Relaxed structures from a DFT study of interstitial Ta in Si (Fd-3m)

They can include metastable forms and reference structures, such as a clean host or a free molecule. Learned potentials proposed many of the starting structures, and made any amorphous part.

A periodic cell (Si256Ta, charge +1, net moment 2 μB), relaxed in HSE06:
257
Lattice="-10.8781 10.8781 10.8781 10.8781 -10.8781 10.8781 10.8781 10.8781 -10.8781" pbc="T T T"
Si 9.508 6.799 -6.788
Si 6.798 9.508 -6.788
Si 5.437 5.437 -5.439
Si 13.647 8.092 -5.372
Si 8.152 8.152 -5.433
Si 10.873 10.873 -5.417
Si 8.091 13.648 -5.372
Si 9.514 4.075 -4.077
Si 6.793 6.793 -4.074
Si 12.217 6.774 -4.054
Si 4.075 9.514 -4.077
Si 9.508 9.508 -4.079
Si 6.773 12.217 -4.054
Si 5.442 2.722 -2.723
Si 10.878 2.718 -2.719
Si 2.721 5.443 -2.723
Si 8.158 5.437 -2.718
Si 13.6 5.427 -2.708
Si 5.437 8.158 -2.718
Si 10.874 8.16 -2.711
Si 2.718 10.878 -2.719
Si 8.16 10.874 -2.711
Si 5.427 13.6 -2.707
Si 9.519 1.359 -1.36
Si 14.956 1.362 -1.36
Si 6.799 4.077 -1.358
Si 12.235 4.072 -1.353
Si 4.077 6.8 -1.358
Si 9.514 6.797 -1.356
Si 1.359 9.519 -1.36
Si 6.796 9.514 -1.356
Si 4.072 12.235 -1.353
Si 1.362 14.956 -1.36
Si 10.878 0.001 0
Si 16.313 0.004 0.003
Si 8.16 2.719 0
Si 13.596 2.716 0.004
Si 2.759 2.759 -0.039
Si 5.442 5.443 -0.002
Si 10.878 5.439 0.001
Si 2.719 8.161 0
Si 8.157 8.157 0.003
Si 0.001 10.878 0
Si 5.438 10.878 0.001
Si 10.876 10.876 0.003
Si 2.715 13.597 0.004
Si 0.003 16.313 0.003
Si 1.412 1.413 1.307
Si 9.52 -1.359 1.359
Si 14.955 -1.358 1.361
Si 6.803 1.359 1.36
Si 12.236 1.358 1.362
Si 17.682 1.367 1.352
Si 4.091 4.091 1.376
Si 9.519 4.08 1.36
Si 14.956 4.08 1.357
Si 1.359 6.803 1.36
Si 6.799 6.799 1.364
Si 12.237 6.799 1.359
Si -1.359 9.52 1.359
Si 4.079 9.519 1.36
Si 9.517 9.517 1.361
Si 1.357 12.237 1.362
Si 6.799 12.237 1.359
Si -1.359 14.955 1.361
Si 4.08 14.956 1.357
Si 1.367 17.683 1.352
Si 10.878 -2.719 2.718
Si 16.309 -2.718 2.724
Ta 0.004 0.004 2.715
Si 2.809 -0.019 2.739
Si 8.162 0 2.719
Si 13.594 -0.002 2.721
Si 19.014 -0.005 2.725
Si 5.452 2.724 2.723
Si 10.878 2.719 2.718
Si 16.313 2.716 2.716
Si -0.019 2.81 2.739
Si 8.162 5.442 2.72
Si 13.597 5.439 2.718
Si 2.724 5.452 2.723
Si 0 8.162 2.719
Si 5.441 8.163 2.72
Si 10.879 8.159 2.719
Si -2.719 10.879 2.718
Si 2.719 10.878 2.718
Si 8.159 10.879 2.719
Si -0.002 13.595 2.721
Si 5.438 13.597 2.718
Si -2.718 16.309 2.724
Si 2.716 16.313 2.716
Si -0.005 19.015 2.725
Si 9.518 -4.077 4.076
Si 14.953 -4.081 4.083
Si 1.48 -1.418 4.138
Si 6.801 -1.358 4.078
Si 12.236 -1.361 4.081
Si 4.097 1.381 4.098
Si 9.52 1.36 4.079
Si 14.955 1.359 4.078
Si -1.418 1.481 4.137
Si 1.381 4.098 4.098
Si 6.807 4.085 4.083
Si 12.238 4.078 4.076
Si -1.359 6.802 4.078
Si 4.084 6.807 4.083
Si 9.521 6.801 4.079
Si -4.078 9.519 4.076
Si 1.36 9.52 4.079
Si 6.8 9.521 4.079
Si -1.362 12.237 4.081
Si 4.077 12.239 4.076
Si -4.082 14.954 4.083
Si 1.358 14.955 4.078
Si 10.877 -5.436 5.435
Si 8.16 -2.718 5.438
Si 13.594 -2.721 5.441
Si 5.45 0.004 5.442
Si 10.878 0.001 5.438
Si 16.309 -0.004 5.437
Si 2.728 2.728 5.446
Si 8.161 2.718 5.439
Si 13.596 2.719 5.438
Si 5.441 5.442 5.439
Si 10.878 5.436 5.435
Si 0.003 5.45 5.442
Si -2.719 8.16 5.438
Si 2.718 8.161 5.439
Si 8.16 8.16 5.438
Si -5.437 10.878 5.435
Si 0.001 10.879 5.438
Si 5.436 10.879 5.435
Si -2.722 13.594 5.441
Si 2.718 13.597 5.438
Si -0.005 16.309 5.437
Si 6.8 -4.077 6.796
Si 12.234 -4.079 6.798
Si 9.518 -1.357 6.797
Si 4.094 -1.345 6.814
Si 1.367 1.367 6.793
Si 6.806 1.362 6.805
Si 12.238 1.359 6.799
Si -1.345 4.094 6.814
Si 4.086 4.086 6.805
Si 9.522 4.076 6.796
Si 14.956 4.077 6.797
Si -4.077 6.8 6.796
Si 1.361 6.806 6.805
Si 6.801 6.801 6.798
Si 12.239 6.793 6.792
Si -1.357 9.519 6.797
Si 4.076 9.522 6.796
Si 9.52 9.52 6.796
Si -4.079 12.234 6.798
Si 1.359 12.238 6.799
Si 6.792 12.24 6.792
Si 4.077 14.956 6.797
Si 10.882 8.156 8.147
Si 8.155 10.882 8.147
Si 8.159 -5.436 8.156
Si 5.445 -2.721 8.166
Si 10.877 -2.715 8.156
Si 2.716 0.004 8.163
Si 8.163 0.001 8.162
Si 0.003 2.716 8.163
Si 5.441 2.719 8.16
Si 10.879 2.719 8.159
Si -2.722 5.446 8.165
Si 2.719 5.441 8.16
Si 8.156 5.432 8.152
Si 13.597 5.437 8.156
Si -5.437 8.159 8.156
Si 0 8.163 8.162
Si 5.432 8.157 8.152
Si -2.716 10.878 8.156
Si 2.719 10.879 8.159
Si 5.437 13.597 8.156
Si 9.499 -9.497 9.5
Si 6.792 -6.792 9.512
Si 12.221 -6.787 9.506
Si 4.077 -4.077 9.52
Si 9.514 -4.071 9.513
Si 1.358 -1.358 9.521
Si 6.801 -1.356 9.522
Si -1.359 1.359 9.521
Si 4.079 1.362 9.52
Si 9.521 1.36 9.52
Si -4.078 4.077 9.52
Si 1.362 4.08 9.52
Si 6.8 4.078 9.52
Si -6.793 6.792 9.512
Si -1.356 6.802 9.522
Si 4.077 6.801 9.521
Si 9.533 6.783 9.503
Si -9.497 9.499 9.5
Si -4.071 9.515 9.513
Si 1.36 9.521 9.52
Si 6.783 9.534 9.503
Si -6.787 12.222 9.506
Si 8.092 8.092 10.828
Si 10.859 10.859 10.788
Si 8.151 -8.15 10.869
Si 5.437 -5.437 10.878
Si 10.874 -5.426 10.873
Si 2.718 -2.718 10.879
Si 8.158 -2.717 10.88
Si 5.438 0.001 10.878
Si -2.719 2.719 10.879
Si 2.715 2.716 10.879
Si 8.159 2.718 10.879
Si -5.437 5.437 10.878
Si 0.001 5.439 10.878
Si 5.427 5.427 10.876
Si -8.15 8.151 10.869
Si -2.717 8.158 10.88
Si 2.718 8.16 10.879
Si -5.427 10.875 10.873
Si 9.46 9.46 12.117
Si 9.499 -6.78 12.216
Si 6.792 -4.072 12.236
Si 4.077 -1.357 12.237
Si 1.357 1.358 12.239
Si 6.799 1.36 12.238
Si -1.357 4.078 12.237
Si 4.072 4.072 12.241
Si -4.073 6.793 12.236
Si 1.36 6.799 12.238
Si -6.781 9.499 12.216
Si 6.773 6.774 12.258
Si 8.155 -5.428 13.594
Si 5.436 -2.715 13.597
Si 2.719 0.001 13.597
Si 0.001 2.719 13.597
Si 5.438 2.718 13.598
Si -2.716 5.436 13.597
Si 2.718 5.439 13.598
Si -5.428 8.156 13.594
Si 6.783 -6.784 14.942
Si -6.784 6.783 14.942
Si 4.076 -4.076 14.953
Si 1.36 -1.359 14.956
Si -1.359 1.36 14.956
Si 4.079 1.359 14.957
Si -4.077 4.076 14.953
Si 1.359 4.08 14.957
Si 5.432 -5.432 16.319
Si 2.718 -2.72 16.314
Si 0 0 16.313
Si -2.72 2.718 16.314
Si 2.719 2.719 16.315
Si -5.433 5.432 16.319
Si 4.084 -1.363 17.669
Si 1.359 1.359 17.673
Si -1.364 4.085 17.669
Si 4.077 4.077 17.676
Si 2.724 -0.003 19.024
Si -0.004 2.724 19.024

A periodic cell (Si256Ta, net moment 1 μB), relaxed in HSE06:
257
Lattice="-10.8781 10.8781 10.8781 10.8781 -10.8781 10.8781 10.8781 10.8781 -10.8781" pbc="T T T"
Si 10.904 8.146 -8.133
Si 9.515 6.81 -6.794
Si 6.785 9.505 -6.785
Si 5.437 5.438 -5.438
Si 8.152 8.156 -5.436
Si 9.517 4.078 -4.078
Si 6.795 6.797 -4.077
Si 12.223 6.778 -4.059
Si 4.072 9.516 -4.074
Si 9.514 9.513 -4.089
Si 6.785 12.22 -4.065
Si 10.876 2.719 -2.719
Si 2.718 5.439 -2.719
Si 8.157 5.438 -2.719
Si 13.597 5.428 -2.709
Si 5.437 8.157 -2.718
Si 10.871 8.162 -2.718
Si 2.715 10.878 -2.717
Si 8.162 10.87 -2.717
Si 5.434 13.597 -2.715
Si 2.721 16.316 -2.722
Si 9.517 1.359 -1.359
Si 6.799 4.078 -1.359
Si 12.235 4.072 -1.353
Si 4.077 6.799 -1.358
Si 9.517 6.797 -1.359
Si 1.356 9.519 -1.358
Si 6.799 9.515 -1.358
Si 4.077 12.235 -1.357
Si 1.363 14.956 -1.36
Si 10.877 0.001 0.001
Si 16.309 0.007 -0.004
Si 8.156 2.718 0.002
Si 13.596 2.716 0.004
Si 2.768 2.75 -0.031
Si 5.443 5.444 0
Si 10.876 5.438 0.001
Si 2.717 8.158 0.001
Si 8.159 8.158 0.001
Si -0.001 10.879 0.001
Si 5.439 10.876 0
Si 2.72 13.596 0.001
Si 0.008 16.316 0.004
Si 1.373 1.438 1.282
Si 17.663 1.379 1.341
Si 9.518 -1.359 1.359
Si 14.958 -1.358 1.361
Si 6.797 1.358 1.361
Si 12.237 1.357 1.362
Si 4.093 4.092 1.378
Si 9.517 4.079 1.361
Si 14.95 4.085 1.358
Si 1.357 6.798 1.361
Si 6.801 6.801 1.362
Si 12.234 6.802 1.358
Si -1.357 9.519 1.362
Si 4.078 9.518 1.36
Si 9.518 9.52 1.359
Si 1.358 12.238 1.36
Si 6.799 12.237 1.358
Si -1.358 14.96 1.361
Si 4.081 14.957 1.358
Si 1.365 17.688 1.356
Si 10.878 -2.718 2.718
Si 16.307 -2.722 2.726
Ta -0.003 0.003 2.716
Si 2.734 -0.026 2.746
Si 8.158 0 2.719
Si 13.596 -0.002 2.722
Si 18.952 0.002 2.716
Si 5.441 2.715 2.728
Si 10.877 2.719 2.718
Si 16.309 2.723 2.713
Si -0.003 2.805 2.717
Si 2.722 5.449 2.726
Si 8.158 5.439 2.721
Si 13.593 5.443 2.717
Si 0.002 8.16 2.722
Si 5.442 8.163 2.72
Si 10.876 8.16 2.719
Si -2.719 10.879 2.718
Si 2.718 10.879 2.718
Si 8.159 10.879 2.719
Si 0 13.598 2.719
Si 5.44 13.597 2.717
Si -2.716 16.316 2.728
Si 2.716 16.316 2.713
Si 9.517 -4.076 4.076
Si 6.796 -1.357 4.077
Si 12.237 -1.361 4.081
Si -1.438 1.438 4.093
Si 4.069 1.364 4.085
Si 9.518 1.36 4.078
Si 14.958 1.359 4.077
Si 1.373 4.093 4.093
Si 6.8 4.079 4.083
Si 12.238 4.078 4.076
Si -1.359 6.798 4.077
Si 4.085 6.806 4.082
Si 9.518 6.8 4.079
Si -4.078 9.519 4.076
Si 1.361 9.519 4.081
Si 6.8 9.522 4.079
Si -1.36 12.238 4.078
Si 4.076 12.24 4.076
Si -4.079 14.956 4.083
Si 1.357 14.961 4.077
Si 1.454 -1.453 4.174
Si 10.876 -5.435 5.434
Si 8.157 -2.716 5.436
Si 13.594 -2.722 5.442
Si 5.44 0.007 5.436
Si 10.878 0.002 5.438
Si 16.307 -0.007 5.442
Si 2.722 2.726 5.442
Si 8.16 2.718 5.44
Si 13.598 2.718 5.437
Si -5.439 5.439 5.438
Si 0.007 5.449 5.442
Si 5.44 5.441 5.44
Si 10.879 5.436 5.435
Si -2.718 8.158 5.437
Si 2.722 8.162 5.442
Si 8.16 8.161 5.44
Si -5.436 10.878 5.435
Si -0.002 10.879 5.437
Si 5.435 10.881 5.434
Si -2.719 13.596 5.44
Si 2.716 13.6 5.436
Si -0.007 16.316 5.436
Si 2.785 -2.786 5.505
Si 0.026 -0.026 5.454
Si -2.751 2.75 5.488
Si 9.517 -6.793 6.792
Si 14.955 -6.801 6.799
Si 6.8 -4.077 6.796
Si 12.234 -4.08 6.8
Si 9.517 -1.356 6.796
Si 4.099 -1.346 6.819
Si 1.365 1.364 6.789
Si 6.8 1.361 6.801
Si 12.238 1.36 6.798
Si -1.342 4.092 6.813
Si 4.081 4.083 6.801
Si 9.521 4.077 6.796
Si 14.957 4.077 6.796
Si -4.077 6.799 6.796
Si 1.362 6.806 6.804
Si 6.801 6.801 6.799
Si 12.24 6.793 6.792
Si -6.793 9.516 6.791
Si -1.36 9.518 6.798
Si 4.08 9.523 6.8
Si 9.519 9.521 6.799
Si -4.077 12.235 6.796
Si 1.356 12.24 6.796
Si 6.793 12.239 6.792
Si 4.076 14.957 6.796
Si 10.885 8.156 8.149
Si 8.158 -5.435 8.155
Si 5.449 -2.719 8.169
Si 10.876 -2.715 8.155
Si 2.716 0.007 8.16
Si 8.159 0.002 8.16
Si 0.008 2.715 8.16
Si 5.44 2.721 8.16
Si 10.88 2.72 8.159
Si -2.719 5.444 8.163
Si 2.721 5.441 8.16
Si 8.159 5.435 8.154
Si -5.438 8.157 8.156
Si 0 8.163 8.162
Si 5.439 8.16 8.159
Si -2.72 10.876 8.159
Si 2.715 10.881 8.155
Si 8.155 10.885 8.151
Si -5.435 13.598 8.154
Si 5.435 13.598 8.155
Si 9.499 -9.5 9.505
Si 6.792 -6.792 9.511
Si 12.225 -6.795 9.515
Si 4.076 -4.077 9.519
Si 9.517 -4.072 9.513
Si 1.357 -1.357 9.515
Si 6.806 -1.357 9.525
Si -1.358 1.358 9.516
Si 4.081 1.361 9.519
Si 9.519 1.362 9.519
Si -4.078 4.078 9.518
Si 1.363 4.079 9.52
Si 6.8 4.08 9.52
Si -6.797 6.797 9.515
Si -1.357 6.801 9.521
Si 4.079 6.801 9.52
Si 9.536 6.784 9.505
Si -9.505 9.505 9.505
Si -4.078 9.515 9.518
Si 1.36 9.522 9.52
Si 6.795 9.531 9.515
Si -6.785 12.22 9.505
Si 4.072 12.239 9.512
Si 8.127 8.109 10.847
Si 8.148 -8.148 10.867
Si 5.435 -5.435 10.878
Si 10.871 -5.431 10.874
Si 2.716 -2.716 10.876
Si 8.162 -2.718 10.882
Si 0 0 10.878
Si 5.44 0.002 10.879
Si -2.718 2.718 10.876
Si 2.72 2.718 10.879
Si 8.16 2.722 10.88
Si -5.438 5.438 10.876
Si 0.002 5.439 10.878
Si 5.434 5.435 10.878
Si -8.156 8.156 10.872
Si -2.718 8.158 10.879
Si 2.72 8.161 10.88
Si -5.437 10.87 10.882
Si 9.499 -6.786 12.219
Si 6.793 -4.072 12.237
Si 4.076 -1.356 12.236
Si 1.358 1.36 12.238
Si 6.799 1.361 12.239
Si -1.359 4.079 12.236
Si 4.077 4.077 12.24
Si -4.078 6.797 12.237
Si 1.36 6.8 12.238
Si -6.809 9.513 12.234
Si 9.439 9.505 12.158
Si 6.785 6.784 12.256
Si 8.155 -5.431 13.591
Si 5.435 -2.715 13.595
Si 2.718 0.002 13.597
Si -0.001 2.719 13.597
Si 5.439 2.72 13.6
Si -2.719 5.438 13.595
Si 2.715 5.436 13.598
Si -5.438 8.162 13.591
Si 6.795 -6.795 14.945
Si -6.779 6.778 14.943
Si 4.08 -4.08 14.953
Si 1.361 -1.361 14.957
Si -1.357 1.357 14.957
Si 4.079 1.36 14.957
Si -4.072 4.072 14.955
Si 1.357 4.078 14.957
Si 4.072 6.793 14.96
Si 2.722 -2.722 16.314
Si 0.002 -0.002 16.316
Si -2.716 2.716 16.316
Si 2.717 2.718 16.318
Si -5.429 5.428 16.317
Si 1.357 1.359 17.677
Si 2.722 -0.007 19.027
Si -0.007 2.723 19.029
Si -0.004 0.002 21.671

A periodic cell (Si256Ta, charge -1), relaxed in HSE06:
257
Lattice="-10.8781 10.8781 10.8781 10.8781 -10.8781 10.8781 10.8781 10.8781 -10.8781" pbc="T T T"
Si 9.511 6.804 -6.792
Si 6.803 9.512 -6.792
Si 5.437 5.437 -5.437
Si 8.154 8.155 -5.435
Si 4.077 4.077 -4.078
Si 9.516 4.076 -4.077
Si 14.955 4.081 -4.082
Si 6.797 6.798 -4.078
Si 12.221 6.79 -4.071
Si 4.075 9.517 -4.077
Si 9.511 9.512 -4.084
Si 6.79 12.222 -4.071
Si 4.08 14.955 -4.082
Si 10.875 2.718 -2.718
Si 16.315 2.722 -2.722
Si 8.156 5.437 -2.718
Si 13.594 5.437 -2.718
Si 5.437 8.156 -2.718
Si 10.867 8.16 -2.718
Si 2.717 10.875 -2.718
Si 8.159 10.867 -2.718
Si 5.437 13.595 -2.718
Si 2.722 16.315 -2.722
Si 9.516 1.358 -1.358
Si 14.954 1.362 -1.363
Si 6.797 4.077 -1.358
Si 12.235 4.077 -1.358
Si 4.077 6.798 -1.358
Si 9.516 6.796 -1.356
Si 1.357 9.517 -1.358
Si 6.796 9.517 -1.356
Si 4.077 12.235 -1.358
Si 1.361 14.954 -1.363
Si 10.878 0 0.002
Si 16.315 0.011 0.001
Si 8.154 2.716 0.003
Si 13.596 2.72 -0.001
Si 2.752 2.752 -0.033
Si 5.441 5.441 0.003
Si 10.875 5.437 0.002
Si 2.716 8.155 0.003
Si 8.157 8.158 0.002
Si 0 10.878 0.002
Si 5.437 10.875 0.002
Si 2.72 13.596 -0.001
Si 0.011 16.316 0.001
Si 1.418 1.419 1.301
Si 9.517 -1.359 1.36
Si 14.963 -1.357 1.362
Si 6.792 1.357 1.362
Si 12.238 1.359 1.36
Si 17.681 1.367 1.352
Si 4.088 4.088 1.376
Si 9.516 4.077 1.362
Si 14.953 4.083 1.358
Si 1.357 6.793 1.362
Si 6.8 6.801 1.363
Si 12.235 6.801 1.358
Si -1.359 9.518 1.36
Si 4.077 9.517 1.362
Si 9.519 9.519 1.359
Si 1.359 12.239 1.36
Si 6.801 12.236 1.358
Si -1.358 14.964 1.362
Si 4.082 14.954 1.358
Si 1.366 17.682 1.352
Si 10.878 -2.718 2.719
Si 16.315 -2.718 2.73
Ta -0.001 0 2.719
Si 2.763 0 2.719
Si 8.157 0 2.719
Si 13.599 0 2.719
Si 18.992 0.001 2.719
Si 5.44 2.719 2.73
Si 10.878 2.718 2.719
Si 16.315 2.719 2.708
Si -0.001 2.764 2.72
Si 2.718 5.441 2.73
Si 8.16 5.441 2.723
Si 13.595 5.441 2.716
Si 0 8.157 2.719
Si 5.441 8.161 2.723
Si 10.878 8.161 2.719
Si -2.718 10.878 2.719
Si 2.717 10.878 2.719
Si 8.16 10.878 2.719
Si 0 13.599 2.719
Si 5.441 13.596 2.716
Si -2.719 16.316 2.73
Si 2.718 16.316 2.708
Si 0 18.993 2.719
Si 9.516 -4.077 4.077
Si 14.954 -4.082 4.081
Si 1.418 -1.419 4.137
Si 6.792 -1.357 4.077
Si 12.238 -1.359 4.079
Si -1.419 1.419 4.138
Si 4.074 1.367 4.086
Si 9.517 1.359 4.079
Si 14.963 1.357 4.077
Si 1.366 4.075 4.086
Si 6.802 4.082 4.081
Si 12.239 4.077 4.077
Si -1.358 6.793 4.077
Si 4.082 6.803 4.081
Si 9.52 6.801 4.081
Si -4.077 9.517 4.077
Si 1.359 9.518 4.079
Si 6.801 9.521 4.081
Si -1.36 12.239 4.079
Si 4.077 12.24 4.077
Si -4.083 14.954 4.081
Si 1.357 14.964 4.076
Si 10.875 -5.437 5.437
Si 8.154 -2.716 5.435
Si 13.596 -2.72 5.44
Si 5.44 0.011 5.438
Si 10.878 0 5.437
Si 16.315 -0.011 5.438
Si 2.723 2.724 5.443
Si 8.16 2.72 5.44
Si 13.601 2.716 5.435
Si 0.01 5.441 5.438
Si 5.441 5.441 5.441
Si 10.881 5.437 5.437
Si -2.716 8.155 5.435
Si 2.72 8.16 5.44
Si 8.162 8.162 5.443
Si -5.437 10.875 5.437
Si 0 10.878 5.437
Si 5.436 10.881 5.437
Si -2.721 13.596 5.44
Si 2.716 13.602 5.435
Si -0.011 16.316 5.438
Si 2.752 -2.752 5.472
Si 0 0 5.483
Si -2.753 2.752 5.472
Si 9.516 -6.796 6.795
Si 6.797 -4.077 6.796
Si 12.235 -4.077 6.797
Si 9.516 -1.357 6.796
Si 4.088 -1.344 6.807
Si 1.367 1.367 6.794
Si 6.802 1.362 6.802
Si 12.239 1.357 6.796
Si -1.344 4.088 6.807
Si 4.08 4.081 6.8
Si 9.521 4.077 6.797
Si -4.077 6.798 6.796
Si 1.361 6.802 6.802
Si 6.801 6.801 6.8
Si 12.239 6.796 6.795
Si -6.796 9.517 6.795
Si -1.358 9.517 6.796
Si 4.077 9.521 6.797
Si 9.521 9.521 6.805
Si -4.078 12.235 6.797
Si 1.357 12.24 6.796
Si 6.795 12.24 6.795
Si 8.156 -5.437 8.156
Si 13.594 -5.437 8.156
Si 5.441 -2.716 8.16
Si 10.875 -2.717 8.156
Si 2.718 0.011 8.16
Si 8.16 0.003 8.161
Si 0.011 2.719 8.16
Si 5.441 2.722 8.161
Si 10.881 2.717 8.156
Si -2.717 5.441 8.16
Si 2.722 5.441 8.161
Si 8.162 5.437 8.156
Si -5.437 8.156 8.156
Si 0.003 8.161 8.161
Si 5.437 8.162 8.157
Si 10.889 8.16 8.157
Si -2.718 10.875 8.156
Si 2.717 10.881 8.156
Si 8.159 10.889 8.157
Si -5.438 13.595 8.157
Si 9.511 -9.511 9.523
Si 6.797 -6.797 9.517
Si 12.222 -6.79 9.51
Si 4.076 -4.077 9.517
Si 9.516 -4.076 9.515
Si 1.357 -1.357 9.512
Si 6.8 -1.357 9.52
Si -1.358 1.357 9.512
Si 4.082 1.362 9.522
Si 9.52 1.361 9.52
Si -4.077 4.077 9.517
Si 1.361 4.082 9.522
Si 6.801 4.08 9.52
Si -6.798 6.798 9.517
Si -1.357 6.801 9.52
Si 4.08 6.801 9.521
Si 9.534 6.79 9.51
Si -9.512 9.512 9.523
Si -4.076 9.517 9.515
Si 1.361 9.521 9.52
Si 6.79 9.534 9.51
Si -6.791 12.222 9.51
Si 8.126 8.125 10.846
Si 8.154 -8.154 10.874
Si 5.436 -5.437 10.875
Si 10.867 -5.437 10.879
Si 2.716 -2.716 10.874
Si 8.157 -2.718 10.877
Si 0 0 10.876
Si 5.441 0.003 10.88
Si -2.716 2.716 10.874
Si 2.72 2.72 10.88
Si 8.162 2.724 10.881
Si -5.437 5.437 10.875
Si 0.003 5.441 10.88
Si 5.437 5.437 10.881
Si -8.155 8.155 10.874
Si -2.718 8.158 10.877
Si 2.723 8.162 10.881
Si -5.438 10.867 10.879
Si 9.511 -6.803 12.231
Si 6.795 -4.076 12.236
Si 4.077 -1.357 12.236
Si 1.359 1.359 12.237
Si 6.801 1.361 12.24
Si -1.358 4.077 12.236
Si 4.077 4.077 12.241
Si -4.076 6.796 12.236
Si 1.361 6.801 12.24
Si -6.804 9.512 12.231
Si 9.459 9.461 12.179
Si 6.79 6.79 12.254
Si 8.159 -5.437 13.587
Si 5.436 -2.717 13.594
Si 2.717 0 13.597
Si 0 2.718 13.597
Si 5.437 2.717 13.601
Si -2.718 5.437 13.594
Si 2.717 5.437 13.601
Si -5.438 8.16 13.587
Si 6.79 -6.79 14.941
Si -6.791 6.791 14.941
Si 4.077 -4.077 14.954
Si 1.359 -1.359 14.958
Si -1.36 1.359 14.958
Si 4.077 1.357 14.959
Si -4.078 4.077 14.954
Si 1.357 4.077 14.959
Si 5.437 -5.437 16.314
Si 2.72 -2.72 16.315
Si 0 0 16.319
Si -2.721 2.72 16.315
Si 2.716 2.716 16.321
Si -5.438 5.437 16.314
Si 1.357 1.357 17.683
Si 2.718 -0.011 19.035
Si -0.011 2.719 19.035
Si -0.001 0 21.712
